Relaxed crystal structures

Ru3Au5 (P4/mmm), relaxed in r2SCAN:
{"group": "P4/mmm", "cell": {"a": 2.711, "c": 19.026}, "sites": [["Ru", "1a", 0, 0, 0], ["Ru", "2h", 0.5, 0.5, 0.0948], ["Au", "1b", 0, 0, 0.5], ["Au", "2g", 0, 0, 0.3571], ["Au", "2h", 0.5, 0.5, 0.2336]]}

Ru3Au5 (P3m1), relaxed in r2SCAN:
{"group": "P3m1", "cell": {"a": 2.796, "c": 18.969}, "sites": [["Ru", "1a", 0, 0, 0], ["Ru", "1b", "1/3", "2/3", 0.1066], ["Ru", "1b", "1/3", "2/3", 0.8939], ["Au", "1c", "2/3", "1/3", 0.2321], ["Au", "1a", 0, 0, 0.366], ["Au", "1b", "1/3", "2/3", 0.5006], ["Au", "1c", "2/3", "1/3", 0.6351], ["Au", "1a", 0, 0, 0.769]]}

Ru3Au5 (Cmmm), relaxed in r2SCAN:
{"group": "Cmmm", "cell": {"a": 8.035, "b": 8.353, "c": 3.905}, "sites": [["Ru", "2a", 0, 0, 0], ["Ru", "4h", 0.2248, 0, 0.5], ["Au", "2b", 0.5, 0, 0], ["Au", "4e", 0.25, 0.25, 0], ["Au", "4j", 0, 0.2563, 0.5]]}

Ru3Au5 (P-3m1), relaxed in r2SCAN:
{"group": "P-3m1", "cell": {"a": 2.787, "c": 190.699}, "sites": [["Ru", "2d", "1/3", "2/3", 0.0055], ["Ru", "2d", "2/3", "1/3", 0.0165], ["Ru", "2d", "1/3", "2/3", 0.0275], ["Ru", "2d", "2/3", "1/3", 0.0384], ["Ru", "2d", "1/3", "2/3", 0.0494], ["Ru", "2d", "2/3", "1/3", 0.0604], ["Ru", "2d", "1/3", "2/3", 0.0714], ["Ru", "2d", "2/3", "1/3", 0.0824], ["Ru", "2d", "1/3", "2/3", 0.0934], ["Ru", "2d", "2/3", "1/3", 0.1044], ["Ru", "2d", "1/3", "2/3", 0.1153], ["Ru", "2d", "2/3", "1/3", 0.1263], ["Ru", "2d", "1/3", "2/3", 0.1373], ["Ru", "2d", "2/3", "1/3", 0.1483], ["Ru", "2d", "1/3", "2/3", 0.1589], ["Au", "2d", "2/3", "1/3", 0.1714], ["Au", "2d", "1/3", "2/3", 0.1849], ["Au", "2c", 0, 0, 0.1983], ["Au", "2d", "2/3", "1/3", 0.2117], ["Au", "2d", "1/3", "2/3", 0.2251], ["Au", "2c", 0, 0, 0.2385], ["Au", "2d", "2/3", "1/3", 0.252], ["Au", "2d", "1/3", "2/3", 0.2654], ["Au", "2c", 0, 0, 0.2788], ["Au", "2d", "2/3", "1/3", 0.2922], ["Au", "2d", "1/3", "2/3", 0.3056], ["Au", "2c", 0, 0, 0.319], ["Au", "2d", "2/3", "1/3", 0.3324], ["Au", "2d", "1/3", "2/3", 0.3458], ["Au", "2c", 0, 0, 0.3592], ["Au", "2d", "2/3", "1/3", 0.3726], ["Au", "2d", "1/3", "2/3", 0.386], ["Au", "2c", 0, 0, 0.3995], ["Au", "2d", "2/3", "1/3", 0.4129], ["Au", "2d", "1/3", "2/3", 0.4263], ["Au", "2c", 0, 0, 0.4397], ["Au", "2d", "2/3", "1/3", 0.4531], ["Au", "2d", "1/3", "2/3", 0.4665], ["Au", "2c", 0, 0, 0.4799], ["Au", "2d", "2/3", "1/3", 0.4933]]}

Ru3Au5 (Pmmn), relaxed in r2SCAN:
{"group": "Pmmn", "origin": 2, "cell": {"a": 2.775, "b": 4.253, "c": 108.65}, "sites": [["Ru", "2a", 0.25, 0.25, 0.0035], ["Ru", "2b", 0.25, 0.75, 0.0179], ["Ru", "2b", 0.75, 0.25, 0.0249], ["Ru", "2a", 0.75, 0.75, 0.0392], ["Ru", "2a", 0.25, 0.25, 0.0463], ["Ru", "2b", 0.25, 0.75, 0.0607], ["Ru", "2b", 0.75, 0.25, 0.0677], ["Ru", "2a", 0.75, 0.75, 0.082], ["Ru", "2a", 0.25, 0.25, 0.089], ["Ru", "2b", 0.25, 0.75, 0.1034], ["Ru", "2b", 0.75, 0.25, 0.1104], ["Ru", "2a", 0.75, 0.75, 0.125], ["Ru", "2a", 0.25, 0.25, 0.1321], ["Ru", "2b", 0.25, 0.75, 0.1458], ["Ru", "2b", 0.75, 0.25, 0.1526], ["Au", "2a", 0.75, 0.75, 0.1685], ["Au", "2a", 0.25, 0.25, 0.181], ["Au", "2a", 0.75, 0.75, 0.1952], ["Au", "2a", 0.25, 0.25, 0.2086], ["Au", "2a", 0.75, 0.75, 0.2222], ["Au", "2a", 0.25, 0.25, 0.2357], ["Au", "2a", 0.75, 0.75, 0.2493], ["Au", "2a", 0.25, 0.25, 0.2628], ["Au", "2a", 0.75, 0.75, 0.2764], ["Au", "2a", 0.25, 0.25, 0.29], ["Au", "2a", 0.75, 0.75, 0.3035], ["Au", "2a", 0.25, 0.25, 0.3171], ["Au", "2a", 0.75, 0.75, 0.3306], ["Au", "2a", 0.25, 0.25, 0.3442], ["Au", "2a", 0.75, 0.75, 0.3577], ["Au", "2a", 0.25, 0.25, 0.3713], ["Au", "2a", 0.75, 0.75, 0.3848], ["Au", "2a", 0.25, 0.25, 0.3984], ["Au", "2a", 0.75, 0.75, 0.4119], ["Au", "2a", 0.25, 0.25, 0.4255], ["Au", "2a", 0.75, 0.75, 0.439], ["Au", "2a", 0.25, 0.25, 0.4526], ["Au", "2a", 0.75, 0.75, 0.4661], ["Au", "2a", 0.25, 0.25, 0.4797], ["Au", "2a", 0.75, 0.75, 0.4932]]}

Ru3Au5 (Cmcm), relaxed in r2SCAN:
{"group": "Cmcm", "cell": {"a": 2.778, "b": 217.053, "c": 4.25}, "sites": [["Ru", "4c", 0, 0.0036, 0.25], ["Ru", "4c", 0.5, 0.0071, 0.75], ["Ru", "4c", 0.5, 0.0143, 0.25], ["Ru", "4c", 0, 0.0178, 0.75], ["Ru", "4c", 0, 0.025, 0.25], ["Ru", "4c", 0.5, 0.0285, 0.75], ["Ru", "4c", 0.5, 0.0357, 0.25], ["Ru", "4c", 0, 0.0392, 0.75], ["Ru", "4c", 0, 0.0464, 0.25], ["Ru", "4c", 0.5, 0.0499, 0.75], ["Ru", "4c", 0.5, 0.057, 0.25], ["Ru", "4c", 0, 0.0608, 0.75], ["Ru", "4c", 0, 0.0679, 0.25], ["Ru", "4c", 0.5, 0.0712, 0.75], ["Ru", "4c", 0.5, 0.078, 0.25], ["Au", "4c", 0, 0.0835, 0.75], ["Au", "4c", 0.5, 0.0907, 0.25], ["Au", "4c", 0, 0.0974, 0.75], ["Au", "4c", 0.5, 0.1042, 0.25], ["Au", "4c", 0, 0.111, 0.75], ["Au", "4c", 0.5, 0.1178, 0.25], ["Au", "4c", 0, 0.1246, 0.75], ["Au", "4c", 0.5, 0.1313, 0.25], ["Au", "4c", 0, 0.1381, 0.75], ["Au", "4c", 0.5, 0.1449, 0.25], ["Au", "4c", 0, 0.1517, 0.75], ["Au", "4c", 0.5, 0.1585, 0.25], ["Au", "4c", 0, 0.1652, 0.75], ["Au", "4c", 0.5, 0.172, 0.25], ["Au", "4c", 0, 0.1788, 0.75], ["Au", "4c", 0.5, 0.1856, 0.25], ["Au", "4c", 0, 0.1924, 0.75], ["Au", "4c", 0.5, 0.1991, 0.25], ["Au", "4c", 0, 0.2059, 0.75], ["Au", "4c", 0.5, 0.2127, 0.25], ["Au", "4c", 0, 0.2195, 0.75], ["Au", "4c", 0.5, 0.2263, 0.25], ["Au", "4c", 0, 0.233, 0.75], ["Au", "4c", 0.5, 0.2398, 0.25], ["Au", "4c", 0, 0.2466, 0.75]]}

Ru3Au5 (C2/m), relaxed in r2SCAN:
{"group": "C2/m", "cell": {"a": 9.686, "b": 2.778, "c": 95.48, "beta": 92.22}, "sites": [["Ru", "4i", 0.8658, 0, 0.0018], ["Ru", "4i", 0.5267, 0, 0.0195], ["Ru", "4i", 0.2582, 0, 0.0232], ["Ru", "4i", 0.9192, 0, 0.0409], ["Ru", "4i", 0.6508, 0, 0.0445], ["Ru", "4i", 0.3118, 0, 0.0622], ["Ru", "4i", 0.0433, 0, 0.0659], ["Ru", "4i", 0.7039, 0, 0.0836], ["Ru", "4i", 0.4355, 0, 0.0873], ["Ru", "4i", 0.0968, 0, 0.1048], ["Ru", "4i", 0.8283, 0, 0.1086], ["Ru", "4i", 0.4874, 0, 0.1264], ["Ru", "4i", 0.2172, 0, 0.1302], ["Ru", "4i", 0.8865, 0, 0.1471], ["Ru", "4i", 0.6119, 0, 0.1509], ["Au", "4i", 0.2908, 0, 0.1697], ["Au", "4i", 0.5583, 0, 0.181], ["Au", "4i", 0.8338, 0, 0.1961], ["Au", "4i", 0.1061, 0, 0.209], ["Au", "4i", 0.3812, 0, 0.2228], ["Au", "4i", 0.655, 0, 0.2362], ["Au", "4i", 0.9292, 0, 0.2498], ["Au", "4i", 0.2033, 0, 0.2633], ["Au", "4i", 0.4775, 0, 0.2769], ["Au", "4i", 0.7516, 0, 0.2904], ["Au", "4i", 0.0259, 0, 0.3039], ["Au", "4i", 0.3001, 0, 0.3174], ["Au", "4i", 0.5743, 0, 0.3309], ["Au", "4i", 0.8484, 0, 0.3445], ["Au", "4i", 0.1224, 0, 0.358], ["Au", "4i", 0.3964, 0, 0.3715], ["Au", "4i", 0.6705, 0, 0.385], ["Au", "4i", 0.9445, 0, 0.3986], ["Au", "4i", 0.2186, 0, 0.4121], ["Au", "4i", 0.4927, 0, 0.4256], ["Au", "4i", 0.7667, 0, 0.4391], ["Au", "4i", 0.0407, 0, 0.4527], ["Au", "4i", 0.3148, 0, 0.4662], ["Au", "4i", 0.5889, 0, 0.4797], ["Au", "4i", 0.863, 0, 0.4932]]}

Ru3Au5 (Pmn21), relaxed in r2SCAN:
{"group": "Pmn2_1", "cell": {"a": 2.763, "b": 103.013, "c": 4.569}, "sites": [["Ru", "2a", 0, 0, 0.0029], ["Ru", "2a", 0, 0.0207, 0.3399], ["Ru", "2a", 0.5, 0.0207, 0.8398], ["Ru", "2a", 0, 0.0414, 0.0015], ["Ru", "2a", 0.5, 0.0415, 0.5016], ["Ru", "2a", 0, 0.0621, 0.3379], ["Ru", "2a", 0.5, 0.0621, 0.8382], ["Ru", "2a", 0, 0.0828, 0], ["Ru", "2a", 0.5, 0.0828, 0.5006], ["Ru", "2a", 0, 0.1036, 0.3384], ["Ru", "2a", 0.5, 0.1037, 0.8376], ["Ru", "2a", 0, 0.1244, 0.0024], ["Ru", "2a", 0.5, 0.1244, 0.5014], ["Ru", "2a", 0, 0.1444, 0.3441], ["Ru", "2a", 0.5, 0.1442, 0.8356], ["Au", "2a", 0, 0.1664, -0.0058], ["Au", "2a", 0.5, 0.1773, 0.4819], ["Au", "2a", 0, 0.1932, -0.0729], ["Au", "2a", 0.5, 0.2056, 0.4084], ["Au", "2a", 0, 0.2202, -0.1169], ["Au", "2a", 0.5, 0.2332, 0.3697], ["Au", "2a", 0, 0.2473, -0.1437], ["Au", "2a", 0.5, 0.2607, 0.348], ["Au", "2a", 0, 0.2746, -0.1584], ["Au", "2a", 0.5, 0.2881, 0.3391], ["Au", "2a", 0, 0.3019, -0.1597], ["Au", "2a", 0.5, 0.3154, 0.3446], ["Au", "2a", 0, 0.3292, -0.1484], ["Au", "2a", 0.5, 0.3428, 0.3592], ["Au", "2a", 0, 0.3565, -0.1324], ["Au", "2a", 0.5, 0.3701, 0.3764], ["Au", "2a", 0, 0.3838, -0.1144], ["Au", "2a", 0.5, 0.3975, 0.3939], ["Au", "2a", 0, 0.4112, -0.0985], ["Au", "2a", 0.5, 0.4248, 0.4079], ["Au", "2a", 0, 0.4385, -0.0863], ["Au", "2a", 0.5, 0.4521, 0.4183], ["Au", "2a", 0, 0.4658, -0.0784], ["Au", "2a", 0.5, 0.4795, 0.4238], ["Au", "2a", 0, 0.4932, -0.0751]]}

Ru3Au5 (Pmmn), relaxed in r2SCAN:
{"group": "Pmmn", "origin": 2, "cell": {"a": 2.775, "b": 4.253, "c": 65.263}, "sites": [["Ru", "2a", 0.25, 0.25, 0.0059], ["Ru", "2a", 0.25, 0.25, 0.077], ["Ru", "2a", 0.25, 0.25, 0.1473], ["Ru", "2a", 0.25, 0.25, 0.8641], ["Ru", "2a", 0.25, 0.25, 0.9347], ["Ru", "2b", 0.25, 0.75, 0.0297], ["Ru", "2b", 0.25, 0.75, 0.1012], ["Ru", "2b", 0.25, 0.75, 0.8869], ["Ru", "2b", 0.25, 0.75, 0.9586], ["Au", "2b", 0.25, 0.75, 0.1738], ["Au", "2b", 0.25, 0.75, 0.2182], ["Au", "2b", 0.25, 0.75, 0.2631], ["Au", "2b", 0.25, 0.75, 0.3082], ["Au", "2b", 0.25, 0.75, 0.3533], ["Au", "2b", 0.25, 0.75, 0.3985], ["Au", "2b", 0.25, 0.75, 0.4436], ["Au", "2b", 0.25, 0.75, 0.4887], ["Au", "2b", 0.25, 0.75, 0.5338], ["Au", "2b", 0.25, 0.75, 0.579], ["Au", "2b", 0.25, 0.75, 0.6241], ["Au", "2b", 0.25, 0.75, 0.6692], ["Au", "2b", 0.25, 0.75, 0.7143], ["Au", "2b", 0.25, 0.75, 0.7596], ["Au", "2b", 0.25, 0.75, 0.8055]]}
